Relaxed structures from a DFT study of ScN (Fm-3m)

They can include metastable forms and reference structures, such as a clean host or a free molecule. Learned potentials proposed many of the starting structures, and made any amorphous part.

A crystal (1 N and 1 Sc atoms), relaxed in rev-vdW-DF2:
2
Lattice="0 2.2453 2.2453 2.2453 0 2.2453 2.2453 2.2453 0" pbc="T T T"
Sc 0 0 0
N 2.245 2.245 2.245
